Relaxed structures from a DFT study of dicobalt hexacarbonyl tert-butylacetylene adsorbed on bare W(110)

They can include metastable forms and reference structures, such as a clean host or a free molecule. Learned potentials proposed many of the starting structures, and made any amorphous part.

A slab (C12Co2H10O6W84), relaxed in r2SCAN+rVV10 with the first 42 atoms held:
114
Lattice="12.9382 0 0 -5.9863 11.47 0 0 0 31" pbc="T T F"
W 3.862 0.273 5
W 11.586 0.819 5
W 6.373 1.365 5
W 1.159 1.912 5
W 8.883 2.458 5
W 3.669 3.004 5
W -1.545 3.55 5
W 6.179 4.096 5
W 0.966 4.643 5
W 8.69 5.189 5
W 3.476 5.735 5
W -1.738 6.281 5
W 5.986 6.827 5
W 0.772 7.374 5
W 8.497 7.92 5
W 3.283 8.466 5
W -1.931 9.012 5
W 5.793 9.558 5
W 0.579 10.104 5
W -4.635 10.651 5
W 3.09 11.197 5
W 0 0 7.235
W 7.724 0.546 7.235
W 2.51 1.092 7.235
W 10.235 1.639 7.235
W 5.021 2.185 7.235
W -0.193 2.731 7.235
W 7.531 3.277 7.235
W 2.317 3.823 7.235
W 10.042 4.37 7.235
W 4.828 4.916 7.235
W -0.386 5.462 7.235
W 7.338 6.008 7.235
W 2.124 6.554 7.235
W -3.09 7.101 7.235
W 4.635 7.647 7.235
W -0.579 8.193 7.235
W 7.145 8.739 7.235
W 1.931 9.285 7.235
W -3.283 9.832 7.235
W 4.441 10.378 7.235
W -0.772 10.924 7.235
W 8.686 5.19 9.39
W 3.867 0.269 9.474
W 11.593 0.822 9.477
W 6.382 1.374 9.501
W 1.176 1.895 9.453
W 8.89 2.456 9.488
W 3.675 3.022 9.486
W -1.516 3.522 9.461
W 6.165 4.105 9.481
W 0.968 4.629 9.504
W 3.473 5.752 9.464
W -1.715 6.28 9.466
W 5.949 6.834 9.473
W 0.766 7.361 9.474
W 8.484 7.933 9.475
W 3.261 8.477 9.454
W -1.933 9.01 9.463
W 5.783 9.555 9.503
W 0.576 10.11 9.481
W -4.646 10.637 9.476
W 3.095 11.212 9.491
W 12.897 0.002 11.624
W 2.456 1.085 11.616
W 2.358 3.824 11.614
W 10 4.481 11.553
W 7.469 6.023 11.572
W 2.162 6.519 11.622
W -0.547 8.164 11.628
W 1.952 9.237 11.62
W -3.316 9.836 11.625
W 4.419 10.424 11.618
W 7.682 0.443 11.719
W 4.933 2.084 11.69
W -0.174 2.7 11.692
W 7.518 3.251 11.728
W -0.343 5.446 11.726
W -3.029 7.175 11.665
W 4.6 7.645 11.683
W 7.114 8.771 11.744
W -0.789 10.879 11.659
W 10.262 1.693 11.758
W 4.875 4.937 11.791
C 11.011 3.353 13.011
C 6.026 6.451 13.017
C 5.672 3.428 13.229
C 9.12 5.883 13.182
C 8.2 1.942 13.311
O -0.701 3.877 13.37
O 5.876 7.764 13.386
H -3.138 6.773 13.533
O 7.807 0.874 13.843
O 5.17 2.404 13.793
Co 9.254 3.388 13.783
Co 6.715 4.863 13.819
C 8.568 5.283 14.34
H -1.932 6.427 15.004
H -4.001 7.979 14.986
C 9.737 2.753 15.352
C 5.881 4.931 15.374
H 7.389 7.394 15.61
C 8.977 5.895 15.703
C 8.471 7.35 15.749
C -2.425 5.913 15.833
H -2.009 4.907 15.891
O 10.121 2.221 16.288
O 5.154 4.971 16.254
H 8.239 4.087 16.711
H -2.154 6.443 16.748
H 8.71 7.78 16.724
C 8.389 5.148 16.909
H 7.433 5.569 17.213
H 9.062 5.234 17.763

A slab (C12Co2H10O6W84), relaxed in r2SCAN+rVV10 with the first 42 atoms held:
114
Lattice="12.9382 0 0 -5.9863 11.47 0 0 0 31" pbc="T T F"
W 3.862 0.273 5
W 11.586 0.819 5
W 6.373 1.365 5
W 1.159 1.912 5
W 8.883 2.458 5
W 3.669 3.004 5
W -1.545 3.55 5
W 6.179 4.096 5
W 0.966 4.643 5
W 8.69 5.189 5
W 3.476 5.735 5
W -1.738 6.281 5
W 5.986 6.827 5
W 0.772 7.374 5
W 8.497 7.92 5
W 3.283 8.466 5
W -1.931 9.012 5
W 5.793 9.558 5
W 0.579 10.104 5
W -4.635 10.651 5
W 3.09 11.197 5
W 0 0 7.235
W 7.724 0.546 7.235
W 2.51 1.092 7.235
W 10.235 1.639 7.235
W 5.021 2.185 7.235
W -0.193 2.731 7.235
W 7.531 3.277 7.235
W 2.317 3.823 7.235
W 10.042 4.37 7.235
W 4.828 4.916 7.235
W -0.386 5.462 7.235
W 7.338 6.008 7.235
W 2.124 6.554 7.235
W -3.09 7.101 7.235
W 4.635 7.647 7.235
W -0.579 8.193 7.235
W 7.145 8.739 7.235
W 1.931 9.285 7.235
W -3.283 9.832 7.235
W 4.441 10.378 7.235
W -0.772 10.924 7.235
W 11.613 0.797 9.416
W 6.158 4.102 9.45
W 3.865 0.257 9.493
W 6.377 1.373 9.474
W 1.172 1.905 9.477
W 8.851 2.465 9.463
W 3.669 3.002 9.459
W -1.554 3.562 9.474
W 0.958 4.645 9.462
W 8.676 5.181 9.5
W 3.464 5.738 9.463
W -1.75 6.272 9.475
W 5.997 6.834 9.478
W 0.771 7.379 9.48
W 8.518 7.933 9.471
W 3.282 8.479 9.494
W -1.919 9.006 9.458
W 5.808 9.551 9.475
W 0.587 10.119 9.494
W -4.616 10.618 9.48
W 3.088 11.202 9.491
W 2.549 1.161 11.625
W 10.374 1.628 11.563
W 5.057 2.171 11.615
W 2.33 3.836 11.625
W 4.845 4.868 11.614
W -0.433 5.475 11.631
W 7.318 6.033 11.61
W -3.139 7.116 11.612
W -0.632 8.197 11.623
W -0.749 10.931 11.622
W 0.057 0.087 11.68
W -0.153 2.806 11.672
W 7.497 3.275 11.691
W 10.012 4.394 11.722
W 2.08 6.522 11.651
W 4.558 7.513 11.672
W 7.072 8.752 11.736
W 1.86 9.204 11.721
W 4.426 10.357 11.725
W 7.751 0.591 11.758
W -3.295 9.827 11.771
C 8.884 2.007 13.002
C 11.987 1.499 13.187
C 5.447 8.725 13.24
C -4.976 10.364 13.191
C 2.981 10.341 13.317
O 8.795 3.345 13.354
H -0.521 2.524 13.545
Co 9.756 0.481 13.792
O 4.728 7.828 13.78
O 2.2 9.514 13.848
O -3.806 10.219 13.752
Co 6.209 10.306 13.839
C 11.753 0.697 14.341
H 1.059 2.258 14.92
H -1.286 3.389 15.033
C 8.981 0.609 15.368
C 6.535 9.541 15.407
H 1.271 0.609 15.529
C 12.154 1.334 15.696
C 0.742 1.55 15.691
C 11.466 2.705 15.865
H 10.387 2.605 15.977
O 8.347 0.693 16.315
O 6.815 8.861 16.28
H 1.051 1.954 16.658
H -1.084 3.184 16.766
H 4.889 11.385 16.779
C 11.803 0.471 16.914
H 6.608 11.233 17.145
H 11.683 1.109 17.791

A slab (C12Co2H10O6W84), relaxed in r2SCAN+rVV10 with the first 42 atoms held:
114
Lattice="12.9382 0 0 -5.9863 11.47 0 0 0 31" pbc="T T F"
W 3.862 0.273 5
W 11.586 0.819 5
W 6.373 1.365 5
W 1.159 1.912 5
W 8.883 2.458 5
W 3.669 3.004 5
W -1.545 3.55 5
W 6.179 4.096 5
W 0.966 4.643 5
W 8.69 5.189 5
W 3.476 5.735 5
W -1.738 6.281 5
W 5.986 6.827 5
W 0.772 7.374 5
W 8.497 7.92 5
W 3.283 8.466 5
W -1.931 9.012 5
W 5.793 9.558 5
W 0.579 10.104 5
W -4.635 10.651 5
W 3.09 11.197 5
W 0 0 7.235
W 7.724 0.546 7.235
W 2.51 1.092 7.235
W 10.235 1.639 7.235
W 5.021 2.185 7.235
W -0.193 2.731 7.235
W 7.531 3.277 7.235
W 2.317 3.823 7.235
W 10.042 4.37 7.235
W 4.828 4.916 7.235
W -0.386 5.462 7.235
W 7.338 6.008 7.235
W 2.124 6.554 7.235
W -3.09 7.101 7.235
W 4.635 7.647 7.235
W -0.579 8.193 7.235
W 7.145 8.739 7.235
W 1.931 9.285 7.235
W -3.283 9.832 7.235
W 4.441 10.378 7.235
W -0.772 10.924 7.235
W 3.883 0.268 9.45
W -1.572 3.573 9.416
W 11.596 0.807 9.473
W 6.372 1.368 9.459
W 1.19 1.905 9.463
W 8.87 2.465 9.477
W 3.665 2.997 9.474
W 6.177 4.113 9.493
W 0.967 4.638 9.491
W 8.672 5.221 9.48
W 3.468 5.72 9.494
W -1.752 6.289 9.475
W 5.974 6.834 9.458
W 0.773 7.36 9.494
W 8.475 7.907 9.471
W 3.284 8.461 9.48
W -1.942 9.005 9.478
W 5.805 9.568 9.475
W 0.591 10.102 9.464
W -4.621 10.659 9.5
W 3.097 11.195 9.462
W 7.711 0.534 11.625
W 4.984 2.199 11.615
W -0.332 2.742 11.563
W 7.493 3.209 11.625
W 4.804 4.909 11.622
W 4.687 7.643 11.623
W 7.194 8.724 11.613
W -3.263 9.807 11.61
W 4.488 10.364 11.631
W -0.789 10.972 11.614
W 2.545 1.095 11.691
W 10.194 1.563 11.672
W 9.985 4.283 11.68
W -0.371 5.483 11.725
W 2.195 6.635 11.721
W -3.016 7.088 11.736
W -0.503 8.326 11.672
W 1.975 9.317 11.652
W -5.957 11.445 11.722
W 2.29 3.778 11.758
W 7.35 6.013 11.771
C 1.157 2.363 13.002
C 10.993 2.871 13.186
C 9.032 5.478 13.191
C -1.39 7.115 13.24
C 1.075 5.497 13.318
O 1.246 1.025 13.354
H 10.563 1.845 13.544
Co 0.284 3.888 13.793
Co -2.154 5.534 13.839
O 7.861 5.622 13.751
O 1.856 6.324 13.848
O -0.672 8.012 13.78
C -1.715 3.673 14.34
H 8.972 2.127 14.907
H 11.307 0.978 15.034
C 1.056 3.753 15.37
C -2.478 6.298 15.407
H 8.767 3.774 15.527
C 9.29 2.829 15.684
C 10.818 3.037 15.694
C 11.497 1.663 15.864
H -0.36 1.756 15.975
O 1.685 3.663 16.32
O -2.755 6.978 16.282
H 8.977 2.42 16.647
H 11.107 1.187 16.766
H -0.842 4.458 16.776
C -1.766 3.898 16.913
H 10.379 4.604 17.15
H -1.64 3.259 17.789

A slab (C12Co2H10O6W84), relaxed in rev-vdW-DF2 with the first 42 atoms held:
114
Lattice="12.9809 0 0 -6.0061 11.5079 0 0 0 31.1023" pbc="T T F"
W 3.875 0.274 5.016
W 11.624 0.822 5.016
W 6.394 1.369 5.016
W 1.163 1.918 5.016
W 8.912 2.466 5.016
W 3.681 3.014 5.016
W -1.55 3.562 5.016
W 6.199 4.109 5.016
W 0.969 4.658 5.016
W 8.719 5.206 5.016
W 3.487 5.754 5.016
W -1.744 6.302 5.016
W 6.006 6.849 5.016
W 0.774 7.398 5.016
W 8.525 7.946 5.016
W 3.294 8.494 5.016
W -1.937 9.042 5.016
W 5.812 9.589 5.016
W 0.581 10.137 5.016
W -4.65 10.686 5.016
W 3.1 11.234 5.016
W 0 0 7.259
W 7.75 0.548 7.259
W 2.518 1.096 7.259
W 10.269 1.644 7.259
W 5.038 2.192 7.259
W -0.194 2.74 7.259
W 7.556 3.288 7.259
W 2.325 3.836 7.259
W 10.075 4.384 7.259
W 4.844 4.932 7.259
W -0.387 5.48 7.259
W 7.362 6.028 7.259
W 2.131 6.576 7.259
W -3.1 7.124 7.259
W 4.65 7.672 7.259
W -0.581 8.22 7.259
W 7.169 8.768 7.259
W 1.937 9.316 7.259
W -3.294 9.864 7.259
W 4.456 10.412 7.259
W -0.775 10.96 7.259
W 8.714 5.206 9.415
W 3.88 0.271 9.503
W 11.632 0.824 9.505
W 6.405 1.383 9.529
W 1.18 1.901 9.48
W 8.921 2.465 9.519
W 3.687 3.033 9.516
W -1.524 3.532 9.494
W 6.186 4.12 9.515
W 0.971 4.644 9.534
W 3.485 5.769 9.495
W -1.723 6.301 9.498
W 5.968 6.855 9.502
W 0.769 7.385 9.504
W 8.514 7.96 9.505
W 3.272 8.505 9.481
W -1.937 9.042 9.491
W 5.802 9.586 9.534
W 0.579 10.143 9.508
W -4.661 10.672 9.505
W 3.107 11.25 9.519
W 10.031 4.508 11.592
W 7.504 6.047 11.607
W 12.935 0.009 11.663
W 7.703 0.432 11.742
W 2.456 1.088 11.653
W 4.944 2.083 11.72
W -0.176 2.707 11.721
W 2.368 3.836 11.651
W 2.173 6.54 11.661
W -3.031 7.218 11.697
W 4.614 7.672 11.715
W -0.542 8.198 11.665
W 1.962 9.261 11.656
W -3.325 9.88 11.663
W 4.432 10.458 11.654
W -0.795 10.91 11.695
W 10.285 1.702 11.804
W 7.539 3.262 11.774
W 4.895 4.955 11.832
W -0.339 5.467 11.761
W 7.139 8.806 11.772
C 11.049 3.373 13.048
C 6.035 6.454 13.051
C 9.159 5.919 13.213
C 8.271 1.905 13.32
C 5.753 3.405 13.251
O -0.695 3.891 13.411
O 5.897 7.779 13.419
H -3.159 6.835 13.568
O 5.191 2.4 13.822
Co 9.29 3.382 13.835
O 7.835 0.845 13.867
Co 6.766 4.869 13.858
C 8.644 5.294 14.38
H -1.892 6.428 15.025
H -3.944 8.015 15.029
C 9.778 2.728 15.408
C 5.914 4.933 15.415
H 7.467 7.436 15.64
C 9.052 5.915 15.744
C 8.556 7.38 15.789
H -1.977 4.905 15.934
C -2.387 5.922 15.869
O 10.173 2.168 16.334
O 5.166 4.96 16.292
H 8.368 4.101 16.798
H -2.103 6.463 16.784
H 8.792 7.809 16.774
C 8.462 5.182 16.96
H 7.471 5.57 17.224
H 9.108 5.335 17.837

A slab (C12Co2H10O6W84), relaxed in vdW-DF2 with the first 42 atoms held:
114
Lattice="13.2824 0 0 -6.1456 11.7751 0 0 0 31.8246" pbc="T T F"
W 3.965 0.28 5.133
W 11.894 0.841 5.133
W 6.543 1.401 5.133
W 1.19 1.963 5.133
W 9.119 2.523 5.133
W 3.767 3.084 5.133
W -1.586 3.644 5.133
W 6.343 4.205 5.133
W 0.992 4.766 5.133
W 8.921 5.327 5.133
W 3.568 5.888 5.133
W -1.784 6.448 5.133
W 6.145 7.009 5.133
W 0.792 7.57 5.133
W 8.723 8.131 5.133
W 3.37 8.691 5.133
W -1.982 9.252 5.133
W 5.947 9.812 5.133
W 0.594 10.373 5.133
W -4.758 10.934 5.133
W 3.172 11.495 5.133
W 0 0 7.427
W 7.929 0.56 7.427
W 2.577 1.121 7.427
W 10.507 1.683 7.427
W 5.155 2.243 7.427
W -0.198 2.804 7.427
W 7.731 3.364 7.427
W 2.379 3.925 7.427
W 10.309 4.486 7.427
W 4.956 5.047 7.427
W -0.396 5.607 7.427
W 7.533 6.168 7.427
W 2.181 6.728 7.427
W -3.172 7.29 7.427
W 4.758 7.85 7.427
W -0.594 8.411 7.427
W 7.335 8.972 7.427
W 1.982 9.532 7.427
W -3.37 10.094 7.427
W 4.559 10.654 7.427
W -0.792 11.215 7.427
W 8.919 5.327 9.64
W 3.973 0.277 9.723
W 11.905 0.842 9.727
W 1.211 1.942 9.699
W 9.127 2.523 9.746
W 3.781 3.105 9.748
W -1.557 3.614 9.718
W 6.331 4.22 9.735
W 3.563 5.91 9.711
W -1.769 6.443 9.725
W 6.105 7.013 9.728
W 0.78 7.558 9.726
W 8.709 8.133 9.735
W 3.342 8.704 9.702
W -1.987 9.246 9.719
W 0.591 10.381 9.735
W -4.766 10.915 9.726
W 3.174 11.51 9.745
W 6.553 1.413 9.76
W 0.991 4.748 9.76
W 5.938 9.806 9.756
W 2.53 1.114 11.919
W 2.415 3.927 11.922
W 10.246 4.59 11.888
W 7.66 6.168 11.903
W 2.216 6.702 11.93
W -0.565 8.382 11.941
W 1.995 9.489 11.928
W -3.404 10.096 11.935
W 4.535 10.701 11.926
W 7.107 11.768 11.933
W 7.877 0.459 12.031
W 10.567 1.71 12.04
W 5.066 2.133 11.992
W -0.148 2.75 12.003
W 7.751 3.329 12.031
W -0.349 5.607 12.018
W -3.122 7.36 11.975
W 4.693 7.844 11.977
W 7.311 9.024 12.041
W -0.81 11.173 11.964
W 4.996 5.048 12.118
C 11.26 3.357 13.338
C 6.184 6.635 13.348
C 9.343 6.056 13.581
C 8.265 2.055 13.732
C 5.518 3.651 13.691
O -0.779 3.907 13.701
O 6.01 7.952 13.729
H -3.256 6.923 13.91
O 5.198 2.565 14.232
Co 9.476 3.456 14.196
O 7.943 0.959 14.251
Co 6.818 5.032 14.255
C 8.781 5.449 14.735
H -2.03 6.61 15.448
H -4.115 8.171 15.454
C 9.999 2.77 15.796
C 5.97 5.179 15.865
C 9.204 6.057 16.13
H 7.618 7.593 16.08
C 8.7 7.534 16.209
H -2.105 5.061 16.286
C -2.519 6.069 16.261
O 10.403 2.216 16.723
O 5.231 5.286 16.743
H 8.563 4.218 17.186
H -2.247 6.569 17.194
H 8.95 7.946 17.189
C 8.626 5.292 17.354
H 7.634 5.649 17.621
H 9.266 5.457 18.224
